Relaxed structures from a DFT study of Sb on Cu's site at the coherent twin boundary on (111) in Cu (Fm-3m)

They can include metastable forms and reference structures, such as a clean host or a free molecule. Learned potentials proposed many of the starting structures, and made any amorphous part.

A guest at one site (Cu191Sb), relaxed in r2SCAN:
192
Lattice="7.5852 -4.3793 0 0 8.7586 0 0 0 33.0426" pbc="T T T"
Cu 5.052 -2.917 2.092
Cu 3.805 -0.737 2.084
Cu 6.321 -0.715 2.084
Cu 2.533 1.462 2.092
Cu 5.044 1.452 2.084
Cu 3.78 3.642 2.084
Cu 1.264 3.664 2.084
Cu 0 5.834 2.092
Cu 2.541 5.832 2.084
Cu 1.305 -0.754 2.155
Cu 0 1.507 2.155
Cu 6.28 3.626 2.155
Cu 6.32 -3.649 4.178
Cu 2.544 -1.469 4.17
Cu 5.065 -1.46 4.152
Cu 1.266 0.731 4.178
Cu 3.788 0.722 4.152
Cu 6.317 0.737 4.152
Cu 0 2.938 4.17
Cu 2.52 2.919 4.152
Cu 5.041 2.911 4.17
Cu 1.268 5.117 4.152
Cu 3.797 5.102 4.152
Cu 0 7.297 4.178
Cu 3.8 -2.194 6.215
Cu 6.323 -2.187 6.224
Cu 0 0 6.235
Cu 2.529 -0.003 6.224
Cu 5.057 0 6.212
Cu 1.262 2.192 6.224
Cu 3.785 2.186 6.215
Cu 6.318 2.19 6.224
Cu 0 4.388 6.215
Cu 2.528 4.379 6.212
Cu 5.056 4.376 6.224
Cu 1.267 6.57 6.224
Cu 5.058 -2.92 8.284
Cu 1.266 -0.731 8.287
Cu 3.795 -0.732 8.279
Cu 6.322 -0.727 8.279
Cu 0 1.461 8.287
Cu 2.527 1.459 8.284
Cu 5.054 1.459 8.279
Cu 3.79 3.647 8.279
Cu 6.32 3.649 8.287
Cu 1.264 3.652 8.279
Cu 0 5.841 8.284
Cu 2.531 5.838 8.279
Cu 3.793 -2.19 10.344
Cu 6.32 -2.188 10.345
Cu 0 0 10.347
Cu 2.53 0 10.345
Cu 5.057 0 10.344
Cu 1.265 2.191 10.345
Cu 3.793 2.19 10.344
Cu 6.32 2.188 10.345
Cu 0 4.379 10.344
Cu 2.528 4.379 10.344
Cu 5.055 4.379 10.345
Cu 1.265 6.568 10.345
Cu 6.32 -3.649 12.401
Cu 2.529 -1.46 12.401
Cu 5.056 -1.459 12.402
Cu 1.265 0.73 12.401
Cu 3.793 0.73 12.402
Cu 6.321 0.729 12.402
Cu 0 2.92 12.401
Cu 2.529 2.92 12.402
Cu 5.057 2.919 12.401
Cu 1.264 5.108 12.402
Cu 3.792 5.11 12.402
Cu 0 7.298 12.401
Cu 5.056 -2.919 14.458
Cu 1.264 -0.73 14.458
Cu 3.792 -0.73 14.459
Cu 6.321 -0.73 14.459
Cu 0 1.46 14.458
Cu 2.529 1.46 14.458
Cu 5.057 1.46 14.459
Cu 1.264 3.649 14.459
Cu 3.793 3.649 14.459
Cu 6.321 3.65 14.458
Cu 0 5.839 14.458
Cu 2.528 5.839 14.459
Cu 3.793 -2.19 16.516
Cu 6.321 -2.19 16.516
Cu 0 0 16.516
Cu 2.528 0 16.516
Cu 5.057 0 16.516
Cu 1.264 2.189 16.516
Cu 3.793 2.19 16.516
Cu 6.321 2.19 16.516
Cu 0 4.379 16.516
Cu 2.528 4.379 16.516
Cu 5.057 4.379 16.516
Cu 1.264 6.569 16.516
Cu 6.321 -3.65 18.574
Cu 2.529 -1.46 18.573
Cu 5.057 -1.46 18.573
Cu 1.264 0.73 18.574
Cu 3.792 0.73 18.573
Cu 6.321 0.73 18.573
Cu 0 2.92 18.573
Cu 2.528 2.919 18.573
Cu 5.056 2.919 18.573
Cu 1.264 5.109 18.573
Cu 3.793 5.109 18.573
Cu 0 7.299 18.574
Cu 5.057 -2.919 20.631
Cu 1.265 -0.73 20.631
Cu 3.793 -0.73 20.63
Cu 6.321 -0.729 20.63
Cu 0 1.46 20.631
Cu 2.529 1.46 20.631
Cu 5.056 1.459 20.63
Cu 3.792 3.649 20.63
Cu 6.32 3.649 20.631
Cu 1.264 3.65 20.63
Cu 0 5.839 20.631
Cu 2.529 5.839 20.63
Cu 3.793 -2.19 22.687
Cu 6.32 -2.188 22.687
Cu 0 0 22.685
Cu 2.53 0 22.687
Cu 5.057 0 22.688
Cu 1.265 2.191 22.687
Cu 3.793 2.19 22.687
Cu 6.32 2.188 22.687
Cu 0 4.379 22.687
Cu 2.528 4.379 22.688
Cu 5.055 4.379 22.687
Cu 1.265 6.567 22.687
Cu 6.32 -3.649 24.744
Cu 2.527 -1.459 24.748
Cu 1.266 0.731 24.744
Cu 0 2.918 24.748
Cu 5.058 2.92 24.748
Cu 0 7.297 24.744
Cu 5.054 -1.459 24.752
Cu 3.795 0.732 24.752
Cu 6.322 0.727 24.752
Cu 2.531 2.921 24.752
Cu 1.264 5.106 24.752
Cu 3.79 5.111 24.752
Cu 3.785 -2.186 26.817
Cu 6.318 -2.19 26.808
Cu 0 0 26.796
Cu 2.529 0.003 26.808
Cu 5.057 0 26.82
Cu 1.267 2.189 26.808
Cu 3.8 2.194 26.817
Cu 6.323 2.187 26.808
Cu 0 4.371 26.817
Cu 2.528 4.379 26.82
Cu 5.056 4.382 26.808
Cu 1.262 6.567 26.808
Cu 5.041 -2.911 28.862
Cu 1.266 -0.731 28.853
Cu 3.788 -0.722 28.88
Cu 6.317 -0.737 28.88
Cu 0 1.461 28.853
Cu 2.544 1.469 28.862
Cu 5.065 1.46 28.88
Cu 1.268 3.642 28.88
Cu 6.32 3.649 28.853
Cu 3.797 3.657 28.88
Cu 0 5.821 28.862
Cu 2.52 5.839 28.88
Cu 6.28 -3.626 30.876
Cu 2.533 -1.462 30.939
Cu 5.044 -1.452 30.947
Cu 3.805 0.737 30.947
Cu 6.321 0.715 30.947
Cu 1.305 0.754 30.876
Cu 0 2.925 30.939
Cu 2.541 2.927 30.947
Cu 5.052 2.917 30.939
Cu 1.264 5.094 30.947
Cu 3.78 5.117 30.947
Cu 0 7.251 30.876
Cu 3.793 -2.19 33.037
Cu 6.282 -2.122 33.037
Sb 0 0 33.037
Cu 2.606 0 33.037
Cu 5.057 0 33.037
Cu 6.282 2.122 33.037
Cu 3.793 2.19 33.037
Cu 1.303 2.257 33.037
Cu 0 4.379 33.037
Cu 2.528 4.379 33.037
Cu 4.979 4.379 33.037
Cu 1.303 6.502 33.037
